Relaxed structures: Fd-3m LaPt2(111) on P-6m2 WC(10-10)

3 cells of LaPt2(111) on 10 of WC(10-10), with [10-1] along [0001]; the film is strained by +2.7% and +1.4% in the plane and −1.6% along its normal. The learned potential PET-MAD placed the film on the substrate, for up to three pairs of terminations. DFT then relaxed up to 6 Å on each side of the interface, with the rest of the substrate held and the rest of the film rigid, and the same atoms of each slab alone.

The interface (50 C, 18 La, 36 Pt and 50 W atoms), relaxed in r2SCAN+rVV10:
154
Lattice="-5.6658 0 0 -2.8329 -14.5245 0 0 0 38.4" pbc="T T F"
W -5.668 -11.62 7.272
W -2.835 -11.62 7.272
W -5.668 -8.715 7.272
W -2.835 -8.715 7.272
W -5.668 -5.81 7.272
W -2.835 -5.81 7.272
W -5.668 -2.905 7.272
W -2.835 -2.905 7.272
W -2.835 0 7.272
W -0.002 0 7.272
C -7.086 -13.072 7.998
C -4.253 -13.072 7.998
C -7.086 -10.168 7.998
C -4.253 -10.168 7.998
C -4.253 -7.263 7.998
C -1.42 -7.263 7.998
C -4.253 -4.358 7.998
C -1.42 -4.358 7.998
C -4.253 -1.453 7.998
C -1.42 -1.453 7.998
W -5.667 -13.072 9.703
W -2.834 -13.072 9.703
W -5.667 -10.167 9.703
W -2.834 -10.167 9.703
W -5.667 -7.262 9.703
W -2.834 -7.262 9.703
W -5.667 -4.357 9.703
W -2.834 -4.357 9.703
W -5.667 -1.452 9.703
W -2.834 -1.452 9.703
C -7.087 -11.62 10.559
C -4.254 -11.62 10.559
C -7.087 -8.715 10.559
C -4.254 -8.715 10.559
C -4.254 -5.81 10.559
C -1.421 -5.81 10.559
C -4.254 -2.905 10.559
C -1.421 -2.905 10.559
C -4.254 0 10.559
C -1.421 0 10.559
W -5.666 -11.62 12.233
W -2.833 -11.62 12.233
W -5.666 -8.715 12.233
W -2.833 -8.715 12.233
W -5.666 -5.81 12.233
W -2.833 -5.81 12.233
W -5.666 -2.905 12.233
W -2.833 -2.905 12.233
W -2.833 0 12.233
W 0 0 12.233
C -7.082 -13.072 13.072
C -4.249 -13.072 13.072
C -7.082 -10.167 13.072
C -4.249 -10.167 13.072
C -4.249 -7.262 13.072
C -1.416 -7.262 13.072
C -4.249 -4.357 13.072
C -1.416 -4.357 13.072
C -4.249 -1.452 13.072
C -1.416 -1.452 13.072
W -5.667 -10.164 14.747
W -2.832 -10.164 14.75
W -5.667 -7.261 14.749
W -2.834 -7.265 14.746
W -5.664 -4.355 14.748
W -2.833 -4.355 14.742
W -5.663 -13.076 14.752
W -2.827 -13.074 14.753
W -5.659 -1.453 14.757
W -2.829 -1.452 14.756
C -4.241 -14.52 15.583
C -7.08 -11.621 15.588
C -4.241 -11.618 15.578
C -7.089 -8.709 15.593
C -4.25 -8.715 15.589
C -4.258 -5.808 15.583
C -1.408 -5.807 15.579
C -4.246 -2.904 15.606
C -1.405 -2.907 15.571
C -4.244 0 15.616
W -5.639 -11.637 17.239
W -2.83 -5.781 17.204
W -8.492 -14.509 17.289
W -5.661 -14.511 17.295
W -2.829 -11.617 17.268
W -5.682 -8.73 17.255
W -2.848 -8.705 17.296
W -5.676 -5.808 17.296
W -5.651 -2.917 17.28
W -2.822 -2.899 17.255
C -1.41 -1.465 17.822
C -7.068 -10.145 17.94
C -4.24 -13.067 17.993
C -4.253 -10.179 18.038
C -4.319 -7.261 17.965
C -1.407 -4.334 18.014
C -7.076 -13.055 18.125
C -1.481 -7.253 18.059
C -4.194 -4.392 18.072
C -4.239 -1.454 18.175
Pt -6.978 -14.407 19.938
Pt -3.97 -9.701 20.037
Pt -1.026 -4.545 20.032
La -6.811 -11.144 20.137
La -3.533 -6.363 20.072
La -1.258 -1.482 20.136
La -4.005 -12.808 20.447
La -6.435 -7.874 20.402
La -4.064 -3.162 20.436
Pt -5.25 -5.506 22.387
Pt -6.738 -12.841 22.479
Pt -5.25 -10.354 22.528
Pt -2.485 -10.326 22.514
Pt -3.827 -7.983 22.457
Pt -2.331 -5.537 22.545
Pt -1.024 -3.151 22.547
Pt -5.297 -0.678 22.468
Pt -2.546 -0.678 22.541
La -3.872 -12.786 24.027
La -6.675 -7.949 24.027
La -3.877 -3.113 24.05
Pt -6.713 -11.191 24.675
Pt -3.904 -6.326 24.654
Pt -1.034 -1.474 24.681
La -6.705 -14.391 25.167
La -3.872 -9.549 25.167
La -1.039 -4.708 25.167
Pt -3.873 -14.395 26.85
Pt -6.706 -9.554 26.85
Pt -3.873 -4.712 26.85
Pt -5.292 -11.976 26.851
Pt -2.451 -11.978 26.853
Pt -5.284 -7.136 26.853
Pt -2.459 -7.134 26.851
Pt -5.292 -2.292 26.851
Pt -2.451 -2.295 26.853
La -6.71 -14.383 28.54
La -3.877 -9.542 28.54
La -1.044 -4.7 28.54
Pt -3.874 -12.777 29.006
Pt -6.707 -7.936 29.006
Pt -3.874 -3.094 29.006
La -6.709 -11.135 30.213
La -3.876 -6.293 30.213
La -1.043 -1.452 30.213
Pt -8.085 -13.574 31.135
Pt -5.327 -13.576 31.132
Pt -3.875 -11.105 31.124
Pt -5.253 -8.733 31.135
Pt -2.494 -8.735 31.132
Pt -6.708 -6.263 31.124
Pt -5.327 -3.893 31.132
Pt -2.42 -3.891 31.135
Pt -3.875 -1.422 31.124

The strained slab of Fd-3m LaPt2(111) alone (18 La and 36 Pt atoms), relaxed in r2SCAN+rVV10:
54
Lattice="-5.6658 0 0 -2.8329 -14.5245 0 0 0 25.6" pbc="T T F"
La -3.542 -6.374 7.141
La -6.441 -11.121 7.166
La -1.188 -1.416 7.184
Pt -3.632 -9.483 7.648
Pt -1.035 -4.709 7.645
Pt -6.487 -14.297 7.655
La -3.599 -12.689 8.316
La -6.42 -7.883 8.308
La -4.001 -3.131 8.281
Pt -5.144 -5.503 9.844
Pt -5.188 -0.65 9.81
Pt -6.543 -12.73 9.903
Pt -5.102 -10.335 9.86
Pt -2.25 -10.307 9.875
Pt -3.695 -7.894 9.895
Pt -2.324 -5.473 9.919
Pt -0.951 -3.053 9.867
Pt -2.351 -0.648 9.9
La -3.721 -12.741 11.63
La -6.563 -7.887 11.633
La -3.725 -3.038 11.615
Pt -6.537 -11.101 12.106
Pt -3.746 -6.271 12.108
Pt -0.882 -1.431 12.096
La -6.555 -14.329 12.613
La -3.722 -9.488 12.613
La -6.555 -4.646 12.613
Pt -3.723 -14.334 14.296
Pt -7.966 -11.917 14.299
Pt -5.142 -11.914 14.297
Pt -6.556 -9.493 14.296
Pt -5.134 -7.075 14.299
Pt -2.309 -7.073 14.297
Pt -3.723 -4.651 14.296
Pt -5.142 -2.231 14.297
Pt -2.301 -2.234 14.299
La -6.56 -14.322 15.986
La -3.727 -9.481 15.986
La -6.56 -4.639 15.986
Pt -3.724 -12.716 16.452
Pt -6.557 -7.875 16.452
Pt -3.724 -3.033 16.452
La -6.559 -11.074 17.659
La -3.726 -6.232 17.659
La -0.893 -1.391 17.659
Pt -7.935 -13.513 18.581
Pt -5.177 -13.515 18.578
Pt -3.725 -11.044 18.57
Pt -5.102 -8.672 18.581
Pt -2.344 -8.673 18.578
Pt -6.558 -6.202 18.57
Pt -5.177 -3.832 18.578
Pt -2.269 -3.83 18.581
Pt -3.725 -1.361 18.57

The interface (50 C, 18 La, 36 Pt and 50 W atoms), relaxed in r2SCAN+rVV10:
154
Lattice="-5.6658 0 0 -2.8329 -14.5245 0 0 0 38.4" pbc="T T F"
W -5.668 -11.62 6.677
W -2.835 -11.62 6.677
W -5.668 -8.715 6.677
W -2.835 -8.715 6.677
W -5.668 -5.81 6.677
W -2.835 -5.81 6.677
W -5.668 -2.905 6.677
W -2.835 -2.905 6.677
W -2.835 0 6.677
W -0.002 0 6.677
C -7.086 -13.072 7.404
C -4.253 -13.072 7.404
C -7.086 -10.168 7.404
C -4.253 -10.168 7.404
C -4.253 -7.263 7.404
C -1.42 -7.263 7.404
C -4.253 -4.358 7.404
C -1.42 -4.358 7.404
C -4.253 -1.453 7.404
C -1.42 -1.453 7.404
W -5.667 -13.072 9.108
W -2.834 -13.072 9.108
W -5.667 -10.167 9.108
W -2.834 -10.167 9.108
W -5.667 -7.262 9.108
W -2.834 -7.262 9.108
W -5.667 -4.357 9.108
W -2.834 -4.357 9.108
W -5.667 -1.452 9.108
W -2.834 -1.452 9.108
C -7.087 -11.62 9.964
C -4.254 -11.62 9.964
C -7.087 -8.715 9.964
C -4.254 -8.715 9.964
C -4.254 -5.81 9.964
C -1.421 -5.81 9.964
C -4.254 -2.905 9.964
C -1.421 -2.905 9.964
C -4.254 0 9.964
C -1.421 0 9.964
W -5.666 -11.62 11.639
W -2.833 -11.62 11.639
W -5.666 -8.715 11.639
W -2.833 -8.715 11.639
W -5.666 -5.81 11.639
W -2.833 -5.81 11.639
W -5.666 -2.905 11.639
W -2.833 -2.905 11.639
W -2.833 0 11.639
W 0 0 11.639
C -7.082 -13.072 12.477
C -4.249 -13.072 12.477
C -7.082 -10.167 12.477
C -4.249 -10.167 12.477
C -4.249 -7.262 12.477
C -1.416 -7.262 12.477
C -4.249 -4.357 12.477
C -1.416 -4.357 12.477
C -4.249 -1.452 12.477
C -1.416 -1.452 12.477
W -2.836 -13.073 14.146
W -5.668 -13.065 14.155
W -5.669 -10.17 14.165
W -2.835 -10.166 14.163
W -5.663 -7.265 14.153
W -2.827 -7.261 14.157
W -5.66 -4.354 14.163
W -2.826 -4.359 14.157
W -5.666 -1.462 14.155
W -2.833 -1.46 14.154
C -7.08 -11.618 15.008
C -4.265 -11.617 15.003
C -7.093 -8.713 15.008
C -4.238 -8.716 14.994
C -4.23 -5.809 14.975
C -1.411 -5.812 14.99
C -4.247 -2.905 15.005
C -1.409 -2.906 15.023
C -4.247 -0.005 14.967
C -1.426 -0.002 14.974
W -5.654 -8.678 16.648
W -5.639 -5.804 16.644
W 0 -0.001 16.618
W -5.672 -14.509 16.661
W -5.682 -11.639 16.738
W -2.846 -11.637 16.665
W -2.839 -8.715 16.717
W -2.815 -5.827 16.677
W -5.658 -2.904 16.73
W -2.818 -2.889 16.687
C -4.245 -4.342 17.344
C -7.135 -13.103 17.355
C -4.249 -13.081 17.359
C -4.27 -7.273 17.358
C -4.226 -1.448 17.403
C -7.15 -10.185 17.502
C -4.246 -10.164 17.455
C -7.046 -7.23 17.464
C -1.4 -4.398 17.456
C -1.469 -1.414 17.475
Pt -6.759 -5.769 19.146
Pt -3.033 -1.293 19.144
Pt -2.964 -10.43 19.163
La -3.178 -13.723 19.556
La -5.849 -8.998 19.576
La -3.654 -4.313 19.644
Pt -5.986 -13.935 21.294
Pt -7.341 -11.459 21.312
Pt -4.543 -11.509 21.287
Pt -6.192 -4.246 21.345
Pt -4.615 -1.811 21.329
Pt -4.748 -6.7 21.403
Pt -1.747 -1.801 21.413
Pt -3.197 -9.089 21.465
Pt -1.857 -6.732 21.456
La -3.155 -13.949 22.935
La -6.033 -9.127 22.995
La -3.198 -4.245 22.969
Pt -5.982 -12.328 23.515
Pt -3.277 -7.442 23.584
Pt -5.974 -2.659 23.553
La -3.187 -10.728 24.037
La -6.057 -5.847 24.047
La -3.163 -1.016 24.017
Pt -7.438 -13.123 25.748
Pt -4.613 -13.121 25.746
Pt -6.027 -10.699 25.745
Pt -4.605 -8.282 25.748
Pt -1.78 -8.279 25.746
Pt -3.194 -5.858 25.745
Pt -4.613 -3.438 25.746
Pt -1.772 -3.44 25.748
Pt -0.362 -1.016 25.745
La -3.194 -10.701 27.417
La -6.027 -5.859 27.417
La -3.194 -1.018 27.417
Pt -3.202 -13.926 27.957
Pt -6.035 -9.085 27.957
Pt -3.202 -4.243 27.957
La -6.029 -12.299 28.434
La -3.196 -7.457 28.434
La -6.029 -2.616 28.434
Pt -3.44 -12.25 30.145
Pt -6.273 -7.409 30.145
Pt -3.44 -2.567 30.145
Pt -7.476 -9.969 30.156
Pt -4.594 -9.747 30.198
Pt -4.643 -5.127 30.156
Pt -1.761 -4.905 30.198
Pt -1.81 -0.286 30.156
Pt -4.594 -0.064 30.198
La -6.622 -12.286 31.685
La -3.789 -7.444 31.685
La -0.956 -2.603 31.685

The strained slab of Fd-3m LaPt2(111) alone (18 La and 36 Pt atoms), relaxed in r2SCAN+rVV10:
54
Lattice="-5.6658 0 0 -2.8329 -14.5245 0 0 0 25.92" pbc="T T F"
La -6.031 -3.428 6.525
La -3.195 -6.543 6.604
Pt -3.196 -9.981 6.787
Pt -6.027 -6.29 6.94
La -6.028 -9.312 7.078
Pt -3.197 -3.483 7.157
La -3.191 -13.922 8.317
Pt -7.407 -11.405 8.948
Pt -6.024 -13.937 9.011
Pt -4.642 -11.406 8.952
Pt -4.59 -1.881 8.983
Pt -1.796 -1.881 8.98
Pt -6.021 -4.38 9.146
Pt -3.194 -9.112 9.231
Pt -4.652 -6.805 9.236
Pt -1.73 -6.804 9.238
La -3.188 -4.268 10.253
La -6.026 -9.146 10.76
Pt -6.03 -12.276 11.17
Pt -6.028 -2.606 11.225
Pt -3.194 -7.527 11.343
La -3.195 -11.197 11.607
La -3.197 -0.798 11.595
La -6.023 -5.775 11.851
Pt -7.435 -13.136 13.447
Pt -4.61 -13.134 13.445
Pt -6.024 -10.712 13.444
Pt -4.602 -8.295 13.447
Pt -1.777 -8.293 13.445
Pt -3.191 -5.871 13.444
Pt -4.61 -3.451 13.445
Pt -1.769 -3.453 13.447
Pt -0.358 -1.029 13.444
La -3.191 -10.714 15.116
La -6.024 -5.873 15.116
La -3.191 -1.031 15.116
Pt -3.198 -13.94 15.656
Pt -6.031 -9.098 15.656
Pt -3.198 -4.256 15.656
La -6.026 -12.312 16.133
La -3.193 -7.471 16.133
La -6.026 -2.629 16.133
Pt -3.437 -12.263 17.844
Pt -6.269 -7.422 17.844
Pt -3.436 -2.58 17.844
Pt -7.472 -9.982 17.855
Pt -4.591 -9.76 17.897
Pt -4.639 -5.141 17.855
Pt -1.758 -4.919 17.897
Pt -1.806 -0.299 17.855
Pt -4.591 -0.077 17.897
La -6.618 -12.299 19.384
La -3.786 -7.457 19.384
La -0.953 -2.616 19.384

The interface (50 C, 18 La, 36 Pt and 50 W atoms), relaxed in r2SCAN+rVV10:
154
Lattice="-5.6658 0 0 -2.8329 -14.5245 0 0 0 40.32" pbc="T T F"
W -5.668 -11.62 7.331
W -2.835 -11.62 7.331
W -5.668 -8.715 7.331
W -2.835 -8.715 7.331
W -5.668 -5.81 7.331
W -2.835 -5.81 7.331
W -5.668 -2.905 7.331
W -2.835 -2.905 7.331
W -2.835 0 7.331
W -0.002 0 7.331
C -7.086 -13.072 8.057
C -4.253 -13.072 8.057
C -7.086 -10.168 8.057
C -4.253 -10.168 8.057
C -4.253 -7.263 8.057
C -1.42 -7.263 8.057
C -4.253 -4.358 8.057
C -1.42 -4.358 8.057
C -4.253 -1.453 8.057
C -1.42 -1.453 8.057
W -5.667 -13.072 9.762
W -2.834 -13.072 9.762
W -5.667 -10.167 9.762
W -2.834 -10.167 9.762
W -5.667 -7.262 9.762
W -2.834 -7.262 9.762
W -5.667 -4.357 9.762
W -2.834 -4.357 9.762
W -5.667 -1.452 9.762
W -2.834 -1.452 9.762
C -7.087 -11.62 10.618
C -4.254 -11.62 10.618
C -7.087 -8.715 10.618
C -4.254 -8.715 10.618
C -4.254 -5.81 10.618
C -1.421 -5.81 10.618
C -4.254 -2.905 10.618
C -1.421 -2.905 10.618
C -4.254 0 10.618
C -1.421 0 10.618
W -5.666 -11.62 12.292
W -2.833 -11.62 12.292
W -5.666 -8.715 12.292
W -2.833 -8.715 12.292
W -5.666 -5.81 12.292
W -2.833 -5.81 12.292
W -5.666 -2.905 12.292
W -2.833 -2.905 12.292
W -2.833 0 12.292
W 0 0 12.292
C -7.082 -13.072 13.131
C -4.249 -13.072 13.131
C -7.082 -10.167 13.131
C -4.249 -10.167 13.131
C -4.249 -7.262 13.131
C -1.416 -7.262 13.131
C -4.249 -4.357 13.131
C -1.416 -4.357 13.131
C -4.249 -1.452 13.131
C -1.416 -1.452 13.131
W -5.665 -13.075 14.819
W -2.832 -13.08 14.809
W -5.665 -10.165 14.81
W -2.833 -10.163 14.805
W -5.665 -7.262 14.812
W -2.832 -7.262 14.822
W -5.665 -4.358 14.81
W -2.832 -4.36 14.805
W -5.666 -1.451 14.821
W -2.833 -1.445 14.81
C -7.071 -11.619 15.63
C -4.259 -11.62 15.633
C -4.26 -2.905 15.636
C -1.406 -2.906 15.636
C -7.088 -8.716 15.655
C -4.242 -8.716 15.656
C -4.243 -5.808 15.652
C -1.422 -5.808 15.652
C -4.249 -0.001 15.669
C -1.416 0 15.669
W -2.828 -11.595 17.26
W -5.664 -8.732 17.327
W -5.666 -5.792 17.318
W -2.832 -2.929 17.268
W -2.832 -14.521 17.377
W -5.663 -11.63 17.366
W -2.831 -8.707 17.377
W -2.833 -5.819 17.371
W -5.664 -2.892 17.372
W -2.833 0.001 17.371
C -7.09 -10.179 18.003
C -4.239 -10.183 18.019
C -4.241 -4.348 18.005
C -1.424 -4.349 18.006
C -7.113 -13.059 18.067
C -4.221 -13.06 18.076
C -7.043 -7.261 18.076
C -4.287 -7.26 18.079
C -4.218 -1.462 18.078
C -1.449 -1.462 18.079
La -2.913 -12.182 20.207
La -2.842 -2.208 20.226
La -5.667 -7.214 20.28
Pt -7.045 -14.415 22.061
Pt -4.274 -14.425 22.066
Pt -5.659 -12.032 22.091
Pt -7.105 -9.593 22.06
Pt -4.205 -9.593 22.053
Pt -2.822 -7.199 22.078
Pt -4.264 -4.737 22.062
Pt -1.378 -4.734 22.056
Pt -5.653 -2.356 22.084
La -2.809 -11.975 23.608
La -5.648 -7.151 23.621
La -2.816 -2.324 23.617
Pt -5.646 -10.353 24.201
Pt -2.814 -5.521 24.197
Pt -5.648 -0.68 24.202
La -5.646 -13.588 24.721
La -2.815 -8.749 24.715
La -5.648 -3.919 24.72
Pt -2.812 -13.581 26.395
Pt -7.056 -11.164 26.398
Pt -4.231 -11.161 26.396
Pt -5.645 -8.739 26.395
Pt -4.223 -6.322 26.398
Pt -1.398 -6.32 26.396
Pt -2.812 -3.898 26.395
Pt -4.231 -1.478 26.396
Pt -1.39 -1.48 26.398
La -5.646 -13.588 28.064
La -2.813 -8.746 28.064
La -5.646 -3.904 28.064
Pt -2.817 -11.967 28.585
Pt -5.65 -7.125 28.585
Pt -2.817 -2.284 28.585
La -5.645 -10.341 29.145
La -2.812 -5.499 29.145
La -5.645 -0.658 29.145
Pt -7.08 -12.793 30.753
Pt -4.23 -12.758 30.75
Pt -2.794 -10.347 30.786
Pt -4.247 -7.951 30.753
Pt -7.063 -7.916 30.75
Pt -5.627 -5.505 30.786
Pt -4.23 -3.075 30.75
Pt -1.414 -3.11 30.753
Pt -2.794 -0.664 30.786
La -5.764 -10.523 32.619
La -2.931 -5.681 32.619
La -5.764 -0.84 32.619
Pt -5.625 -13.45 32.939
Pt -2.792 -8.609 32.939
Pt -5.625 -3.767 32.939

The strained slab of Fd-3m LaPt2(111) alone (18 La and 36 Pt atoms), relaxed in r2SCAN+rVV10:
54
Lattice="-5.6658 0 0 -2.8329 -14.5245 0 0 0 25.6" pbc="T T F"
La -2.808 -11.93 6.665
La -5.655 -7.099 6.652
La -2.836 -2.224 6.664
Pt -4.286 -14.444 8.104
Pt -7.093 -14.274 8.097
Pt -5.535 -11.975 8.088
Pt -7.138 -9.632 8.1
Pt -4.27 -9.41 8.101
Pt -2.682 -7.136 8.084
Pt -4.296 -4.78 8.101
Pt -1.432 -4.585 8.095
Pt -5.529 -2.296 8.09
La -2.816 -11.975 9.874
La -5.648 -7.135 9.865
La -2.806 -2.296 9.872
Pt -5.639 -10.362 10.284
Pt -2.812 -5.525 10.283
Pt -5.64 -0.681 10.286
La -5.644 -13.583 10.805
La -2.815 -8.738 10.804
La -5.642 -3.903 10.804
Pt -2.807 -13.583 12.512
Pt -7.051 -11.165 12.516
Pt -4.226 -11.163 12.513
Pt -5.64 -8.741 12.512
Pt -4.218 -6.324 12.516
Pt -1.393 -6.321 12.513
Pt -2.807 -3.9 12.512
Pt -4.226 -1.48 12.513
Pt -1.385 -1.482 12.516
La -5.641 -13.589 14.182
La -2.808 -8.748 14.182
La -5.641 -3.906 14.182
Pt -2.812 -11.969 14.702
Pt -5.645 -7.127 14.702
Pt -2.812 -2.285 14.702
La -5.64 -10.342 15.262
La -2.807 -5.501 15.262
La -5.64 -0.659 15.262
Pt -7.075 -12.794 16.87
Pt -4.225 -12.76 16.868
Pt -2.789 -10.349 16.904
Pt -4.242 -7.953 16.87
Pt -7.058 -7.918 16.868
Pt -5.622 -5.507 16.904
Pt -4.225 -3.077 16.868
Pt -1.409 -3.111 16.87
Pt -2.789 -0.666 16.904
La -5.759 -10.524 18.737
La -2.926 -5.683 18.737
La -5.759 -0.841 18.737
Pt -5.62 -13.452 19.057
Pt -2.787 -8.611 19.057
Pt -5.62 -3.769 19.057
